Relaxed structures from a DFT study of interstitial H in amorphous In-Ga-Zn oxide (In:Ga:Zn = 1:3:2)

They can include metastable forms and reference structures, such as a clean host or a free molecule. Learned potentials proposed many of the starting structures, and made any amorphous part.

A periodic cell (Ga36HIn12O96Zn24, charge -1), relaxed in HSE06:
169
Lattice="12.808 0 0 0 12.808 0 0 0 12.808" pbc="T T T"
O 0.476 2.8 0.211
Ga 4.623 4.873 0.187
O 1.549 9.723 0.219
Ga 1.853 7.906 0.267
O 10.48 1.634 0.615
O 7.843 12.571 0.57
O 4.793 9.546 0.721
O 10.328 7.824 0.794
In 1.636 0.998 0.88
O 9.995 4.533 0.909
Ga 8.098 10.819 0.879
O 4.99 3.336 1.049
O 5.143 0.243 1.142
O 7.654 2.32 1.057
O 5.065 6.428 1.12
O 2.635 11.988 1.398
O 12.072 10.655 1.464
In 10.9 12.433 1.565
Ga 6.82 0.793 1.672
O 7.938 7.233 1.73
Ga 10.154 2.945 1.884
H 6.998 4.914 1.922
Zn 9.543 6.164 1.876
Ga 0.522 3.572 1.984
O 2.395 7.665 2.009
O 9.489 10.863 2.106
O 0.118 0.275 2.245
O 2.101 2.598 2.187
Zn 0.965 11.232 2.233
In 10.86 9.183 2.316
O 7.046 10.348 2.303
Ga 6.437 6.541 2.509
Ga 5.371 9.571 2.545
Ga 4.063 12.387 2.488
O 0.727 5.207 2.716
In 4.011 3.026 2.808
Zn 7.21 3.525 2.768
O 11.771 3.017 2.856
O 12.358 7.925 2.923
Zn 2.483 5.974 3.114
O 10.278 0.618 3.293
Ga 1.292 8.404 3.28
O 9.023 2.953 3.387
O 5.679 8.004 3.379
O 4.483 10.911 3.431
O 7.047 0.678 3.466
O 3.84 0.993 3.666
O 3.923 4.912 3.693
O 10.002 5.861 3.739
Ga 8.293 10.44 3.748
O 1.318 10.138 3.765
O 5.757 3.054 4.04
O 9.61 9.142 3.977
In 12.205 1.122 4.066
Ga 8.719 1.036 4.178
In 12.242 6.227 4.155
O 6.804 5.775 4.279
Zn 10.48 3.773 4.628
O 1.627 7.14 4.596
Zn 5.582 1.274 4.942
Ga 8.547 5.857 4.921
O 1.113 1.932 4.96
Ga 5.27 4.82 5.022
O 8.756 11.914 4.973
O 12.168 11.994 5.007
O 7.096 9.955 5.146
Ga 2.634 1.029 5.168
Ga 0.846 11.015 5.336
Zn 6.067 8.29 5.438
O 2.385 12.025 5.426
O 4.183 8.914 5.47
O 11.974 4.782 5.568
O 11.505 7.694 5.646
Ga 9.87 8.498 5.649
In 4.166 10.895 5.631
O 11.284 2.207 5.687
Zn 10.547 11.655 5.927
O 5.694 12.348 5.941
O 8.446 1.583 5.96
O 9.072 4.474 5.997
O 8.463 7.372 6.003
Zn 0.307 3.303 6.129
In 2.968 7.431 6.216
Ga 7.295 11.495 6.151
O 4.401 5.953 6.341
O 3.938 1.466 6.361
O 6.027 4.001 6.499
Zn 7.718 3.248 6.793
O 0.635 9.912 6.758
O 10.025 9.965 6.759
Ga 10.053 1.662 6.911
Ga 12.632 8.259 6.915
O 1.829 3.759 7.279
Zn 10.547 4.83 7.325
O 1.14 7.049 7.318
O 6.395 7.971 7.45
O 10.567 0.048 7.569
Ga 4.085 0.277 7.772
O 3.79 11.277 7.801
Ga 8.067 7.194 7.943
O 7.695 11.324 7.943
In 5.318 5.033 8.1
Zn 0.932 5.277 8.082
O 9.853 6.448 8.105
O 3.36 8.382 8.087
O 9.72 2.918 8.206
O 12.115 4.21 8.285
Ga 9.151 10.292 8.336
O 11.961 8.649 8.597
Ga 2.459 2.784 8.652
Ga 5.042 7.997 8.68
Zn 0.265 10.347 8.736
O 2.619 0.952 8.768
O 7.03 3.097 8.8
O 5.47 0.636 8.894
O 7.194 5.929 9.014
O 4.155 3.458 9.104
Zn 1.752 7.888 9.145
O 8.884 8.622 9.087
Ga 10.554 7.664 9.25
Ga 3.475 10.288 9.349
Ga 11.134 12.745 9.319
O 0.05 12.112 9.389
Zn 7.043 12.415 9.482
Ga 5.549 2.337 9.563
Ga 8.585 2.55 9.586
O 4.691 6.382 9.557
O 10.083 11.175 9.675
Ga 12.108 3.191 9.77
O 5.036 9.419 9.844
O 1.771 9.709 9.764
O 1.422 6.091 9.855
O 8.54 0.77 10.081
O 1.159 2.868 10.067
O 11.357 1.55 10.26
In 1.704 0.141 10.467
Zn 3.188 6.021 10.703
Ga 6.937 6.106 10.824
O 11.097 6.953 10.809
Zn 12.743 5.795 11.04
O 3.358 11.565 10.979
Zn 6.429 9.795 11.115
O 11.493 4.285 11.157
O 6.354 11.673 11.154
O 5.886 1.868 11.293
O 8.78 3.162 11.328
Ga 10.01 10.617 11.431
O 8.623 6.079 11.636
O 11.547 9.649 11.6
O 5.967 4.82 11.683
O 6.468 7.823 11.693
In 4.817 0.181 11.784
Zn 2.098 3.17 11.8
O 2.88 1.312 11.927
Ga 9.788 4.651 11.867
O 3.295 7.622 11.941
In 8.893 1.048 12.122
Zn 11.988 1.57 12.149
O 3.002 4.784 12.173
O 8.471 9.791 12.178
O 0.438 12.746 12.176
Ga 11.571 7.943 12.268
O 10.3 12.175 12.301
Zn 0.074 10.814 12.394
Zn 6.656 3.192 12.483
O 0.336 7.053 12.542
Zn 8.37 7.743 12.731
Zn 3.212 10.574 12.735
Ga 4.91 7.856 12.763

A periodic cell (Ga36HIn12O96Zn24, charge +1), relaxed in r2SCAN:
169
Lattice="12.808 0 0 0 12.808 0 0 0 12.808" pbc="T T T"
Ga 4.855 7.812 0.035
Zn 3.192 10.576 -0.001
O 0.536 2.798 0.192
O 1.513 9.728 0.204
Ga 1.825 7.922 0.29
Ga 4.901 4.67 0.419
O 10.529 1.65 0.523
O 7.82 12.668 0.62
O 7.859 2.396 0.695
O 9.798 4.559 0.675
O 10.294 7.825 0.771
O 4.74 9.51 0.799
In 1.653 0.992 0.888
Ga 8.058 10.914 0.879
O 5.104 0.39 1.112
O 5.087 6.367 1.206
O 12.065 10.684 1.418
O 2.661 11.983 1.432
Ga 6.776 1.107 1.492
In 10.881 12.468 1.498
O 7.888 6.999 1.623
Ga 10.061 2.975 1.736
O 5.475 3.44 1.677
Zn 9.624 6.169 1.805
Ga 0.526 3.591 1.955
O 2.422 7.711 2.022
O 9.476 10.888 2.089
O 0.119 0.29 2.233
O 2.154 2.652 2.151
Zn 0.946 11.241 2.234
In 10.863 9.213 2.296
O 7.036 10.322 2.295
Ga 6.384 6.671 2.544
Ga 4.107 12.445 2.497
Ga 5.354 9.601 2.604
O 0.759 5.231 2.676
O 11.696 3.095 2.753
O 12.391 7.97 2.882
In 3.929 3.063 3.065
Zn 2.493 6.016 3.097
O 10.242 0.68 3.221
O 8.94 3.044 3.249
Zn 7.004 3.439 3.159
O 6.957 1.082 3.331
Ga 1.315 8.447 3.306
O 5.723 8.056 3.506
O 4.497 10.962 3.478
O 10.073 5.918 3.64
O 3.968 5.05 3.74
Ga 8.291 10.442 3.726
O 3.832 0.981 3.753
O 6.921 5.432 3.85
O 1.348 10.182 3.785
O 9.577 9.115 3.939
In 12.18 1.094 4.039
Ga 8.671 1.087 4.079
In 12.264 6.266 4.127
O 5.544 3.084 4.539
Zn 10.591 3.779 4.453
O 1.618 7.159 4.616
Ga 8.559 5.797 4.781
O 1.123 1.93 4.888
O 8.684 11.977 4.895
O 12.11 11.956 4.979
Zn 5.518 1.224 5.087
Ga 2.597 0.991 5.249
Ga 5.234 4.882 5.153
O 7.113 9.969 5.166
Ga 0.788 10.988 5.375
O 12.051 4.783 5.528
O 4.19 8.85 5.55
O 2.33 12.002 5.544
O 11.29 2.207 5.627
O 11.469 7.673 5.648
Zn 6.111 8.358 5.572
Ga 9.814 8.446 5.611
In 4.106 10.847 5.661
O 9.251 4.455 5.792
O 8.392 1.624 5.865
O 8.365 7.306 5.885
Zn 10.486 11.634 5.9
O 5.657 12.325 5.995
Zn 0.316 3.273 6.078
Ga 7.292 11.514 6.155
In 2.945 7.354 6.278
O 6.605 4.789 6.435
O 3.882 1.433 6.484
O 4.224 5.723 6.514
Zn 7.825 3.356 6.653
O 9.942 9.939 6.714
Ga 10.02 1.664 6.82
O 0.59 9.86 6.788
Ga 12.584 8.203 6.953
O 1.808 3.684 7.244
Zn 10.651 4.844 7.162
O 1.107 7.014 7.391
O 10.518 0.054 7.519
O 6.393 7.877 7.512
Ga 4.038 0.172 7.836
Ga 8.074 7.064 7.885
O 3.774 11.175 7.854
O 9.605 2.982 8.028
O 9.883 6.418 8.007
O 7.67 11.313 7.952
Zn 0.98 5.219 8.072
In 5.489 5.026 8.164
O 3.411 8.166 8.185
O 12.115 4.227 8.286
Ga 9.11 10.228 8.326
Ga 2.478 2.738 8.612
O 6.904 3.105 8.646
O 11.93 8.577 8.661
O 2.593 0.901 8.794
Ga 5.092 7.965 8.802
Zn 0.253 10.261 8.779
O 5.379 0.538 9.05
O 4.157 3.482 9.059
O 7.34 5.832 9.076
O 8.864 8.554 9.084
Zn 1.799 7.781 9.228
Ga 10.512 7.587 9.251
Ga 11.124 12.722 9.262
O 0.014 12.032 9.399
Ga 5.499 2.298 9.467
Ga 8.532 2.7 9.472
Ga 3.458 10.26 9.453
Zn 7.072 12.391 9.489
O 10.006 11.189 9.646
Ga 12.187 3.163 9.731
O 4.956 6.338 9.82
O 1.765 9.608 9.791
O 1.62 5.948 9.895
O 5.052 9.423 9.909
O 8.418 0.931 10.044
O 1.225 2.833 10.072
O 11.376 1.541 10.188
In 1.653 0.123 10.476
Zn 3.338 5.878 10.847
Ga 6.793 6.16 10.815
O 11.005 6.749 10.842
O 3.316 11.511 11.008
O 9.005 3.461 11.061
Zn 0.147 5.719 11.074
O 11.73 4.249 11.188
Zn 6.417 9.822 11.208
O 6.373 11.721 11.201
O 5.818 1.984 11.28
Ga 9.962 10.593 11.397
Ga 10.05 5.001 11.518
O 11.495 9.585 11.538
O 8.525 6.126 11.657
In 4.774 0.152 11.762
H 5.788 2.824 11.767
Zn 2.16 3.148 11.8
O 6.408 7.843 11.781
O 2.909 1.278 11.925
O 6.193 4.7 11.885
O 3.267 7.529 11.993
In 8.886 1.087 12.056
Zn 12.02 1.631 12.086
Ga 11.536 7.894 12.238
O 8.403 9.816 12.188
O 0.412 12.743 12.184
O 3.332 4.555 12.29
Zn 0.029 10.795 12.349
O 10.241 12.159 12.252
O 0.327 7.049 12.502
Zn 7.866 4.117 12.658
Zn 8.309 7.796 12.729

A periodic cell (Ga36HIn12O96Zn24, charge +1), relaxed in HSE06:
169
Lattice="12.808 0 0 0 12.808 0 0 0 12.808" pbc="T T T"
Ga 4.859 7.809 0.044
Zn 3.187 10.573 0.009
O 0.529 2.788 0.205
O 1.513 9.724 0.204
Ga 1.822 7.921 0.296
Ga 4.913 4.675 0.412
O 10.508 1.641 0.528
O 7.812 2.354 0.642
O 7.803 12.629 0.625
O 9.782 4.555 0.675
O 10.302 7.83 0.783
O 4.741 9.504 0.808
In 1.633 0.987 0.893
Ga 8.073 10.888 0.898
O 5.099 0.377 1.11
O 5.11 6.365 1.205
O 12.059 10.68 1.434
O 2.65 11.99 1.436
Ga 6.774 1.077 1.49
In 10.878 12.458 1.515
O 7.89 7.028 1.639
Ga 10.08 2.984 1.731
O 5.468 3.448 1.673
Zn 9.611 6.168 1.806
Ga 0.527 3.581 1.965
O 2.399 7.699 2.027
O 2.154 2.644 2.145
O 9.485 10.875 2.101
O 0.107 0.288 2.234
Zn 0.94 11.241 2.243
In 10.869 9.204 2.304
O 7.052 10.299 2.31
Ga 4.099 12.44 2.493
Ga 6.392 6.677 2.554
Ga 5.361 9.601 2.609
O 11.696 3.087 2.749
O 0.744 5.217 2.691
O 12.381 7.963 2.911
In 3.931 3.056 3.044
Zn 2.476 6.007 3.114
O 10.246 0.664 3.23
O 8.938 3.029 3.222
Zn 6.998 3.433 3.161
O 6.966 1.081 3.321
Ga 1.307 8.434 3.315
O 5.71 8.053 3.507
O 4.501 10.964 3.47
O 10.069 5.903 3.641
O 3.82 0.98 3.737
O 3.946 5.021 3.746
Ga 8.302 10.43 3.739
O 1.331 10.17 3.784
O 6.928 5.431 3.85
In 12.175 1.083 4.043
O 9.602 9.121 3.952
Ga 8.674 1.087 4.073
In 12.252 6.257 4.132
O 5.529 3.07 4.521
Zn 10.584 3.77 4.46
O 1.627 7.16 4.624
Ga 8.561 5.792 4.786
O 1.116 1.913 4.876
O 8.684 11.97 4.893
O 12.119 11.958 4.982
Zn 5.502 1.213 5.079
Ga 2.589 0.976 5.228
Ga 5.213 4.858 5.152
O 7.138 9.955 5.179
Ga 0.788 10.981 5.369
O 12.049 4.778 5.522
O 2.331 11.989 5.525
O 11.293 2.2 5.618
Zn 6.097 8.372 5.579
Ga 9.823 8.444 5.62
O 4.183 8.875 5.557
O 11.47 7.661 5.662
In 4.107 10.863 5.66
O 9.246 4.451 5.797
O 8.409 1.623 5.854
O 8.386 7.296 5.894
Zn 10.489 11.633 5.896
O 5.667 12.304 5.964
Zn 0.329 3.274 6.056
Ga 7.299 11.507 6.152
In 2.956 7.364 6.272
O 6.572 4.743 6.432
O 3.865 1.406 6.465
O 4.233 5.744 6.5
Zn 7.834 3.35 6.678
O 9.955 9.939 6.717
Ga 10.027 1.662 6.813
O 0.58 9.862 6.779
Ga 12.592 8.2 6.953
Zn 10.648 4.849 7.169
O 1.793 3.682 7.254
O 1.121 7.021 7.378
O 10.538 0.06 7.517
O 6.397 7.881 7.512
Ga 4.014 0.188 7.843
Ga 8.082 7.083 7.892
O 3.761 11.195 7.855
O 7.693 11.326 7.946
O 9.608 2.962 8.029
O 9.879 6.423 8.022
Zn 0.973 5.229 8.076
In 5.487 5.049 8.153
O 3.426 8.166 8.17
O 12.106 4.251 8.309
Ga 9.131 10.247 8.326
Ga 2.475 2.762 8.628
O 6.931 3.117 8.663
O 11.942 8.573 8.658
O 2.603 0.929 8.832
Ga 5.097 7.967 8.8
Zn 0.276 10.265 8.764
O 5.404 0.567 8.98
O 4.172 3.493 9.016
O 7.322 5.859 9.071
O 8.883 8.572 9.073
Ga 10.519 7.595 9.248
Zn 1.815 7.789 9.208
Ga 11.159 12.732 9.251
Ga 5.504 2.311 9.433
Ga 3.47 10.274 9.449
O 0.042 12.039 9.39
Ga 8.549 2.694 9.483
Zn 7.066 12.412 9.477
Ga 12.198 3.186 9.748
O 10.025 11.206 9.652
O 4.951 6.343 9.81
O 1.785 9.616 9.775
O 1.62 5.969 9.897
O 5.055 9.43 9.894
O 8.411 0.942 10.079
O 1.236 2.884 10.081
O 11.41 1.546 10.179
In 1.663 0.111 10.49
Ga 6.796 6.163 10.816
O 11 6.768 10.844
Zn 3.336 5.883 10.851
O 9.022 3.492 11.044
O 3.321 11.52 11.014
Zn 0.145 5.747 11.074
O 5.752 1.989 11.249
O 11.733 4.273 11.196
Zn 6.409 9.837 11.201
O 6.341 11.738 11.178
Ga 9.961 10.6 11.398
Ga 10.05 5.016 11.519
O 8.528 6.143 11.649
O 11.485 9.591 11.551
H 5.748 2.817 11.747
In 4.763 0.162 11.776
Zn 2.16 3.14 11.823
O 6.399 7.847 11.778
O 2.892 1.264 11.944
O 6.201 4.706 11.88
O 3.27 7.522 12.016
In 8.872 1.044 12.079
Zn 12.008 1.619 12.095
Ga 11.528 7.901 12.242
O 8.403 9.823 12.187
O 0.412 12.737 12.181
O 3.349 4.547 12.284
O 10.234 12.149 12.28
Zn 0.022 10.789 12.368
O 0.319 7.065 12.508
Zn 7.869 4.079 12.625
Zn 8.3 7.794 12.73

A periodic cell (Ga36HIn12O96Zn24, charge +1), relaxed in r2SCAN:
169
Lattice="12.808 0 0 0 12.808 0 0 0 12.808" pbc="T T T"
Ga 4.903 7.821 0.025
Zn 3.213 10.584 0.004
O 0.471 2.808 0.183
Ga 1.855 7.908 0.242
O 1.544 9.717 0.175
Ga 4.827 4.74 0.288
O 10.47 1.618 0.546
O 7.867 12.65 0.572
O 10.371 7.823 0.744
O 9.963 4.51 0.814
O 4.755 9.507 0.807
Ga 8.081 10.873 0.845
In 1.64 1.007 0.883
O 7.782 2.439 1.083
O 5.131 0.334 1.176
O 5.136 6.381 1.238
O 12.087 10.688 1.445
O 2.648 11.991 1.429
In 10.891 12.458 1.533
Ga 6.828 0.92 1.616
O 5.366 3.554 1.582
O 8.013 7.107 1.616
Ga 9.955 2.909 1.803
Zn 9.702 6.159 1.778
Ga 0.4 3.564 1.935
O 2.401 7.697 1.999
O 9.479 10.886 2.076
O 0.12 0.308 2.245
O 2.078 2.692 2.156
In 10.858 9.209 2.283
O 7.03 10.387 2.283
Zn 0.946 11.268 2.263
Ga 6.529 6.754 2.503
Ga 4.078 12.407 2.523
O 0.57 5.214 2.641
Ga 5.367 9.616 2.61
H 4.425 5.581 2.745
O 11.647 3.006 2.803
In 3.912 2.993 2.941
Zn 7.031 3.431 2.91
O 12.387 7.994 2.906
Zn 2.24 5.997 3.011
O 10.22 0.666 3.247
Ga 1.315 8.468 3.289
O 8.928 3.018 3.392
O 6.947 0.942 3.452
O 3.935 5.178 3.493
O 5.762 8.061 3.486
O 4.482 10.94 3.504
O 10.052 5.925 3.649
O 3.801 0.982 3.733
Ga 8.291 10.466 3.724
O 6.911 5.443 3.829
O 1.391 10.194 3.786
O 9.564 9.124 3.927
In 12.173 1.108 4.06
In 12.191 6.297 4.148
Ga 8.677 1.087 4.163
O 5.493 3.124 4.371
Zn 10.601 3.754 4.496
O 1.6 7.135 4.576
Ga 8.571 5.777 4.796
O 1.116 1.942 4.926
O 8.705 11.965 4.926
Zn 5.517 1.228 5.042
O 12.123 11.954 4.967
Ga 5.395 4.853 5.11
O 7.092 9.988 5.144
Ga 2.6 1.015 5.268
Ga 0.815 11.009 5.368
O 12.056 4.792 5.535
O 4.187 8.842 5.527
O 2.353 12.023 5.549
O 11.451 7.71 5.637
Zn 6.113 8.366 5.569
Ga 9.783 8.455 5.604
O 11.295 2.2 5.681
In 4.111 10.84 5.705
O 9.278 4.471 5.84
O 8.337 7.303 5.862
Zn 10.506 11.618 5.901
O 8.408 1.586 5.954
O 5.652 12.334 6.016
Zn 0.297 3.269 6.143
In 2.95 7.303 6.212
Ga 7.287 11.518 6.16
O 4.284 5.681 6.334
O 3.927 1.468 6.452
O 6.633 4.674 6.47
Zn 7.91 3.331 6.729
O 9.907 9.942 6.705
O 0.643 9.874 6.767
Ga 10.047 1.641 6.886
Ga 12.586 8.243 6.928
Zn 10.692 4.928 7.156
O 1.829 3.725 7.257
O 1.073 7.007 7.341
O 10.565 0.022 7.532
O 6.4 7.896 7.496
Ga 4.067 0.233 7.838
Ga 8.085 7.099 7.888
O 3.795 11.222 7.88
O 9.915 6.502 7.955
O 7.648 11.302 7.958
O 9.562 2.945 8.101
Zn 0.94 5.232 8.08
O 3.403 8.036 8.109
O 12.107 4.142 8.233
In 5.492 4.97 8.174
Ga 9.102 10.24 8.33
Ga 2.448 2.771 8.644
O 11.916 8.678 8.599
O 2.573 0.933 8.759
O 6.84 3.112 8.784
Ga 5.072 7.944 8.763
Zn 0.301 10.283 8.77
O 7.355 5.843 9.043
O 5.342 0.585 9.114
O 4.12 3.492 9.133
O 8.855 8.571 9.094
Ga 10.539 7.642 9.236
Zn 1.796 7.78 9.172
Ga 11.151 12.685 9.277
O 0.056 12.048 9.413
Ga 8.462 2.582 9.499
Ga 3.488 10.336 9.497
Zn 6.985 12.351 9.488
O 10.04 11.162 9.646
Ga 5.45 2.33 9.695
Ga 12.098 3.146 9.735
O 4.94 6.323 9.752
O 1.821 9.603 9.752
O 1.542 5.957 9.884
O 5.033 9.397 9.88
O 8.419 0.803 10.003
O 1.148 2.81 10.086
O 11.304 1.51 10.221
In 1.671 0.18 10.48
Zn 3.305 5.909 10.762
Ga 6.897 6.159 10.802
O 11.14 6.88 10.764
Zn 12.803 5.728 11.01
O 3.334 11.557 11.032
O 11.524 4.245 11.129
O 8.801 3.194 11.228
Zn 6.428 9.771 11.168
O 6.369 11.651 11.22
O 5.847 1.967 11.443
Ga 10.023 10.554 11.387
O 8.643 6.133 11.565
O 11.582 9.619 11.552
In 4.824 0.185 11.796
Zn 2.109 3.182 11.798
Ga 9.822 4.718 11.765
O 6.123 4.808 11.8
O 6.46 7.834 11.769
O 2.899 1.324 11.946
In 8.978 0.961 11.986
O 3.326 7.525 11.98
Zn 11.991 1.606 12.108
Ga 11.62 7.909 12.211
O 8.466 9.79 12.171
O 0.42 12.766 12.189
Zn 7.062 3.239 12.312
O 3.214 4.643 12.267
O 10.313 12.116 12.255
Zn 0.07 10.825 12.376
O 0.372 6.998 12.508
Zn 8.434 7.766 12.659

A periodic cell (Ga36HIn12O96Zn24, charge +1), relaxed in HSE06:
169
Lattice="12.808 0 0 0 12.808 0 0 0 12.808" pbc="T T T"
Zn 3.211 10.582 0.008
Ga 4.896 7.802 0.053
O 0.47 2.794 0.192
O 1.546 9.716 0.166
Ga 4.867 4.72 0.316
Ga 1.843 7.912 0.251
O 10.497 1.609 0.558
O 7.798 12.549 0.587
O 9.978 4.523 0.796
O 10.37 7.833 0.767
O 4.75 9.491 0.823
In 1.619 0.997 0.88
O 7.821 2.291 0.867
Ga 8.097 10.812 0.884
O 5.1 0.342 1.162
O 5.143 6.362 1.265
O 2.633 11.994 1.434
O 12.084 10.685 1.463
In 10.891 12.448 1.546
Ga 6.806 0.904 1.574
O 5.428 3.527 1.608
O 8.002 7.09 1.635
Ga 10.004 2.93 1.773
Zn 9.698 6.155 1.785
Ga 0.415 3.556 1.939
O 2.377 7.698 2.005
O 2.095 2.681 2.14
O 9.492 10.868 2.102
O 0.112 0.308 2.248
In 10.869 9.205 2.298
O 7.054 10.306 2.314
Zn 0.942 11.272 2.275
Ga 6.527 6.748 2.533
Ga 4.066 12.409 2.514
Ga 5.363 9.606 2.621
O 0.569 5.202 2.652
H 4.414 5.582 2.731
O 11.655 3.009 2.802
In 3.921 2.99 2.926
O 12.38 7.988 2.936
Zn 7.004 3.401 2.983
Zn 2.234 5.999 3.019
O 10.226 0.656 3.253
O 8.907 3.015 3.3
Ga 1.307 8.461 3.303
O 6.942 1.03 3.403
O 3.924 5.157 3.461
O 5.74 8.05 3.499
O 4.494 10.951 3.491
O 3.796 0.986 3.723
O 10.053 5.904 3.655
Ga 8.301 10.432 3.748
O 1.371 10.186 3.789
O 6.907 5.447 3.866
O 9.591 9.117 3.946
Ga 8.672 1.083 4.133
In 12.171 1.104 4.058
In 12.188 6.29 4.152
O 5.452 3.131 4.396
Zn 10.596 3.753 4.486
O 1.608 7.138 4.584
Ga 8.579 5.777 4.81
O 1.11 1.935 4.91
O 8.685 11.964 4.907
Zn 5.492 1.228 5.049
O 12.126 11.963 4.969
Ga 5.389 4.855 5.129
Ga 2.588 1.007 5.248
O 7.123 9.964 5.175
Ga 0.808 11.008 5.365
O 12.051 4.79 5.524
O 4.169 8.877 5.52
O 2.345 12.018 5.53
Zn 6.085 8.38 5.582
Ga 9.8 8.452 5.622
O 11.298 2.2 5.662
O 11.456 7.689 5.657
In 4.105 10.863 5.698
O 9.269 4.451 5.832
O 8.422 1.599 5.913
O 8.368 7.292 5.881
Zn 10.501 11.626 5.89
O 5.662 12.316 5.971
Zn 0.307 3.276 6.126
In 2.958 7.324 6.206
Ga 7.291 11.511 6.159
O 4.295 5.721 6.321
O 3.903 1.438 6.442
O 6.605 4.64 6.495
O 9.922 9.951 6.704
Zn 7.914 3.326 6.771
O 0.63 9.875 6.758
Ga 10.049 1.639 6.857
Ga 12.6 8.237 6.929
Zn 10.691 4.931 7.149
O 1.826 3.721 7.258
O 1.093 7.011 7.334
O 10.568 0.032 7.525
O 6.397 7.891 7.494
Ga 4.036 0.239 7.848
Ga 8.087 7.115 7.896
O 3.78 11.234 7.873
O 9.903 6.486 7.98
O 7.676 11.327 7.952
O 9.564 2.91 8.092
Zn 0.95 5.236 8.086
O 3.413 8.069 8.087
O 12.109 4.16 8.233
In 5.494 4.987 8.184
Ga 9.125 10.263 8.327
O 11.921 8.671 8.592
Ga 2.453 2.789 8.653
O 2.58 0.953 8.801
O 6.885 3.115 8.798
Ga 5.069 7.939 8.759
Zn 0.311 10.282 8.758
O 5.376 0.599 9.034
O 4.144 3.491 9.081
O 7.331 5.882 9.059
O 8.871 8.589 9.068
Ga 10.541 7.648 9.229
Zn 1.819 7.784 9.157
Ga 11.174 12.703 9.262
O 0.072 12.053 9.396
Ga 8.501 2.562 9.517
Ga 3.494 10.334 9.483
Zn 6.998 12.371 9.492
Ga 5.464 2.325 9.638
Ga 12.125 3.175 9.739
O 4.91 6.323 9.736
O 1.831 9.608 9.739
O 10.053 11.185 9.652
O 1.553 5.976 9.89
O 5.03 9.393 9.868
O 8.409 0.817 10.098
O 1.174 2.882 10.087
O 11.358 1.526 10.191
In 1.676 0.148 10.49
Zn 3.306 5.894 10.795
Ga 6.914 6.181 10.821
O 11.136 6.908 10.765
Zn 12.806 5.768 11.011
O 3.333 11.556 11.026
O 11.539 4.276 11.119
O 8.824 3.249 11.197
Zn 6.403 9.781 11.175
O 6.314 11.661 11.187
O 5.769 1.99 11.401
Ga 10.006 10.586 11.397
O 8.654 6.161 11.57
O 11.551 9.635 11.573
Ga 9.837 4.743 11.748
In 4.806 0.199 11.79
Zn 2.12 3.167 11.819
O 6.135 4.84 11.816
O 6.44 7.837 11.785
O 2.873 1.298 11.954
O 3.321 7.504 12.016
In 8.909 0.973 12.097
Zn 11.982 1.588 12.094
Zn 7.058 3.238 12.207
Ga 11.597 7.924 12.218
O 8.463 9.785 12.175
O 0.414 12.753 12.182
O 3.259 4.609 12.292
O 10.273 12.128 12.296
Zn 0.06 10.813 12.392
O 0.352 7.025 12.518
Zn 8.426 7.769 12.684
